Relaxed point defects in PtSnS (Pca21)

Each is one defect in a periodic cell, named by the atoms that it adds and removes. Nearby atoms may have rearranged, and its site needn't be the most stable one. Unless it was free, the lattice is the bulk crystal's, which may come from another functional.

S in place of one Sn atom (Pt16S17Sn15, charge -2), loosely relaxed in r2SCAN:
48
Lattice="-6.1653 -6.1738 6.144 6.1653 -6.1738 6.144 -6.1653 6.1738 6.144" pbc="T T T"
Pt -0.081 -1.465 3.07
S -3.798 -5.383 5.362
S 2.375 -5.363 5.387
S -0.782 -0.784 5.394
S -3.851 0.779 5.363
Pt 0.032 -4.718 6.124
Pt -6.147 1.472 6.133
Pt -6.047 -4.666 6.152
Pt -3.062 -1.462 6.161
Sn -2.388 -3.903 6.846
Sn 0.712 -2.265 6.825
Sn -2.389 2.249 6.825
Sn -5.468 3.921 6.824
S -5.144 -2.46 7.081
S -2.375 -6.962 8.417
S 0.717 -5.382 8.428
S -5.437 0.756 8.417
S 3.78 -6.966 8.462
S -5.44 -5.421 8.465
S -2.359 -0.774 8.469
Pt -6.194 -1.471 9.148
Pt -0.072 -7.609 9.195
Pt -3.132 -4.73 9.213
Pt 3.033 -4.707 9.193
Pt -0.057 -1.445 9.207
Pt -3.141 1.471 9.222
Sn -3.817 -8.419 9.897
Sn -6.871 -3.908 9.887
Sn -0.733 -3.917 9.903
Sn -3.811 -2.279 9.881
Sn -6.895 2.24 9.885
Sn 2.306 -8.434 9.954
S -0.845 -6.837 11.422
S -3.861 -5.378 11.513
S -6.91 -0.774 11.49
S -0.73 -0.73 11.529
Pt -3.048 -7.603 12.26
Pt -6.133 -4.701 12.276
Pt -9.213 -1.456 12.269
Pt -3.051 -1.449 12.27
Sn -2.297 -10.025 12.981
Sn -2.392 -3.904 12.965
Sn -5.464 -2.245 12.967
S -2.368 -6.949 14.551
S -5.471 -5.367 14.601
Pt -3.164 -4.707 15.334
Sn -3.802 -8.424 16.026
Sn -6.887 -3.867 16.089

S in place of one Sn atom (Pt36S37Sn35, charge +2), relaxed in r2SCAN:
108
Lattice="0 -6.1738 12.2881 12.3306 0 -6.144 6.1653 12.3475 0" pbc="T T T"
S 13.033 3.965 -5.466
Sn 16.118 8.463 -5.444
S 13.082 0.799 -3.807
S 13.085 6.981 -3.837
S 16.153 11.567 -3.802
Pt 12.319 4.666 -3.198
Pt 12.281 -1.458 -3.067
Pt 9.191 1.446 -3.067
Pt 15.369 7.633 -3.07
Pt 12.284 10.885 -3.083
Sn 11.609 2.224 -2.373
Sn 8.498 3.899 -2.399
Sn 14.731 3.891 -2.382
Sn 11.605 8.428 -2.397
Sn 14.694 10.083 -2.377
S 11.629 5.303 -0.922
S 5.431 -0.81 -0.758
S 8.48 6.944 -0.755
S 14.681 6.953 -0.757
S 11.589 -0.8 -0.742
S 2.353 0.789 -0.747
S 8.505 0.777 -0.739
S 5.267 5.332 -0.707
Pt 9.298 -1.464 0.002
Pt 6.216 1.44 -0.002
Pt 12.384 1.442 0.003
Pt 3.012 4.686 0.041
Pt 9.277 4.703 -0.038
Pt 15.468 4.715 -0.005
Pt 6.18 7.634 0.011
Pt 12.39 7.607 -0.044
Pt 9.306 10.882 -0.002
Sn 3.805 2.225 0.71
Sn 9.965 2.253 0.694
Sn 6.864 3.902 0.697
Sn 13.061 3.897 0.675
Sn 9.969 8.407 0.673
Sn 16.13 8.427 0.687
Sn 6.894 10.102 0.7
Sn 13.049 10.071 0.697
S 3.829 -0.795 2.335
S 6.907 0.776 2.327
S 13.07 0.777 2.327
S 3.813 5.397 2.346
S 9.996 5.384 2.289
S 16.16 5.391 2.326
S 6.897 6.961 2.323
S 13.066 6.951 2.301
S 10.006 -0.789 2.353
Pt 12.285 4.713 3.048
Pt 6.118 -1.468 3.074
Pt 12.293 -1.46 3.115
Pt 3.045 1.438 3.087
Pt 9.203 1.446 3.075
Pt 15.366 1.46 3.076
Pt 6.121 4.714 3.075
Pt 9.199 7.618 3.059
Pt 15.358 7.618 3.062
Sn 11.598 -3.922 3.736
Sn 2.369 -2.274 3.769
Sn 8.536 -2.27 3.768
Sn 5.466 2.247 3.778
Sn 11.621 2.25 3.767
Sn 8.544 3.91 3.753
Sn 14.703 3.922 3.764
Sn 5.454 8.429 3.772
Sn 11.613 8.42 3.753
S 5.427 -0.799 5.395
S 2.353 0.776 5.409
S 8.53 0.766 5.4
S 14.671 0.803 5.393
S 5.436 5.379 5.4
S 11.601 5.379 5.378
S 17.797 5.538 5.43
S 8.511 6.951 5.393
S 14.671 6.965 5.394
S 11.71 -0.893 5.508
Pt 12.393 1.405 6.149
Pt 9.307 4.716 6.138
Pt 12.387 7.621 6.139
Pt 12.405 -4.627 6.163
Pt 3.129 -1.459 6.154
Pt 9.338 -1.456 6.152
Pt 6.22 1.44 6.161
Pt 15.458 4.753 6.152
Pt 6.216 7.622 6.15
Sn 3.805 -3.924 6.826
Sn 0.714 -2.26 6.846
Sn 6.889 -2.257 6.828
Sn 9.973 2.25 6.835
Sn 3.809 2.257 6.843
Sn 6.894 3.904 6.84
Sn 13.042 3.9 6.827
Sn 9.943 -3.919 6.851
S 6.905 -5.394 8.469
S 3.815 -0.781 8.477
S 9.974 -0.786 8.465
S 6.886 0.787 8.49
S 9.994 5.386 8.467
S 6.912 6.96 8.462
Pt 3.043 -4.734 9.208
Pt 6.081 -1.467 9.21
Pt 9.19 1.449 9.212
Pt 6.129 4.753 9.219
Sn 5.449 -3.932 9.907
Sn 2.375 -2.286 9.887
Sn 5.445 2.287 9.921
Sn 8.534 3.909 9.906
